Relaxed structures: monolayer WSSe (Se side down) on Mg(10-10)

The learned potential PET-MAD placed the sheet on the contact. DFT then relaxed the sheet and the contact's outer planes.

The sheet on a slab of the contact (Mg40S9Se9W9), relaxed in r2SCAN+rVV10:
67
Lattice="3.233 0 0 -1.6165 25.1987 0 0 0 28.9862" pbc="T T F"
Mg -0.162 2.52 6.956
Mg -0.485 7.56 6.956
Mg -0.808 12.599 6.956
Mg -1.132 17.639 6.956
Mg -1.455 22.679 6.956
Mg 1.617 0 7.732
Mg 1.293 5.04 7.732
Mg 0.97 10.079 7.732
Mg 0.647 15.119 7.732
Mg 0.323 20.159 7.732
Mg 1.455 2.52 9.672
Mg 1.131 7.56 9.672
Mg 0.808 12.599 9.672
Mg 0.485 17.639 9.672
Mg 0.162 22.679 9.672
Mg 0 0 10.481
Mg -0.323 5.04 10.481
Mg -0.647 10.079 10.481
Mg -0.97 15.119 10.481
Mg -1.293 20.159 10.481
Mg -0.162 2.52 12.417
Mg -0.485 7.56 12.417
Mg -0.808 12.599 12.417
Mg -1.132 17.639 12.417
Mg -1.455 22.679 12.417
Mg 1.617 0 13.264
Mg 1.293 5.04 13.264
Mg 0.97 10.079 13.264
Mg 0.647 15.119 13.264
Mg 0.323 20.159 13.264
Mg 1.418 2.477 15.144
Mg 0.521 17.68 15.131
Mg 0.154 22.675 15.087
Mg 1.121 7.538 15.187
Mg 0.838 12.625 15.183
Mg 2.885 4.98 16.005
Mg -0.634 10.081 16.004
Mg -0.931 15.181 16
Mg -1.276 20.203 16.019
Mg 1.584 25.145 16.02
Se -0.566 21.284 18.744
Se 1.071 1.719 18.776
Se 2.69 4.521 18.815
Se 1.063 7.309 18.82
Se -0.563 10.095 18.839
Se 1.047 12.886 18.813
Se -0.575 15.673 18.8
Se 1.052 18.486 18.762
Se 1.075 24.12 18.753
W 2.689 2.63 20.502
W 1.071 5.444 20.529
W 2.678 8.224 20.541
W 1.053 11.037 20.54
W -0.57 13.818 20.523
W 1.045 16.632 20.496
W -0.563 19.425 20.472
W 1.058 22.23 20.456
W -0.541 25.04 20.475
S 1.072 1.688 22.026
S 2.688 4.489 22.045
S -0.572 15.709 22.03
S 1.052 18.507 22.011
S -0.56 21.304 21.987
S 1.072 24.09 21.994
S 1.063 7.294 22.073
S -0.562 10.099 22.066
S 1.048 12.904 22.065

The sheet on a slab of the contact (Mg50S9Se9W9), relaxed in r2SCAN+rVV10:
77
Lattice="3.233 0 0 -1.6165 25.1987 0 0 0 31.7476" pbc="T T F"
Mg 1.455 2.52 7.035
Mg 1.131 7.56 7.035
Mg 0.808 12.599 7.035
Mg 0.485 17.639 7.035
Mg 0.162 22.679 7.035
Mg 0 0 7.786
Mg -0.323 5.04 7.786
Mg -0.647 10.079 7.786
Mg -0.97 15.119 7.786
Mg -1.293 20.159 7.786
Mg -0.162 2.52 9.727
Mg -0.485 7.56 9.727
Mg -0.808 12.599 9.727
Mg -1.132 17.639 9.727
Mg -1.455 22.679 9.727
Mg 1.617 0 10.536
Mg 1.293 5.04 10.536
Mg 0.97 10.079 10.536
Mg 0.647 15.119 10.536
Mg 0.323 20.159 10.536
Mg 1.455 2.52 12.451
Mg 1.131 7.56 12.451
Mg 0.808 12.599 12.451
Mg 0.485 17.639 12.451
Mg 0.162 22.679 12.451
Mg 0 0 13.279
Mg -0.323 5.04 13.279
Mg -0.647 10.079 13.279
Mg -0.97 15.119 13.279
Mg -1.293 20.159 13.279
Mg -0.162 2.52 15.173
Mg -0.485 7.56 15.173
Mg -0.808 12.599 15.173
Mg -1.132 17.639 15.173
Mg -1.455 22.679 15.173
Mg 1.617 0 16.04
Mg 1.293 5.04 16.04
Mg 0.97 10.079 16.04
Mg 0.647 15.119 16.04
Mg 0.323 20.159 16.04
Mg 0.844 12.641 17.897
Mg 0.475 17.635 17.851
Mg 0.123 22.636 17.912
Mg 1.445 2.499 17.955
Mg 1.162 7.586 17.951
Mg -0.609 10.142 18.748
Mg -0.311 5.043 18.751
Mg -0.955 15.162 18.771
Mg 1.907 20.106 18.769
Mg 1.592 25.14 18.751
Se 1.385 2.275 21.547
Se 1.37 7.851 21.539
Se -0.253 10.637 21.526
Se 1.375 13.451 21.485
Se -0.243 16.249 21.468
Se 1.397 19.086 21.476
Se -0.223 21.883 21.499
Se 1.395 24.686 21.541
Se -0.24 5.06 21.567
W 1.368 11.597 23.221
W -0.24 14.389 23.195
W 1.381 17.196 23.179
W -0.219 20.004 23.198
W 1.395 22.794 23.226
W 1.393 0.409 23.254
W 3 3.189 23.268
W 1.375 6.003 23.268
W -0.247 8.783 23.25
S 1.375 13.472 24.735
S -0.237 16.269 24.71
S 1.395 19.055 24.717
S -0.222 21.851 24.749
S 1.386 2.258 24.8
S -0.24 5.064 24.794
S 1.371 7.869 24.792
S -0.249 10.675 24.756
S 1.394 24.652 24.77
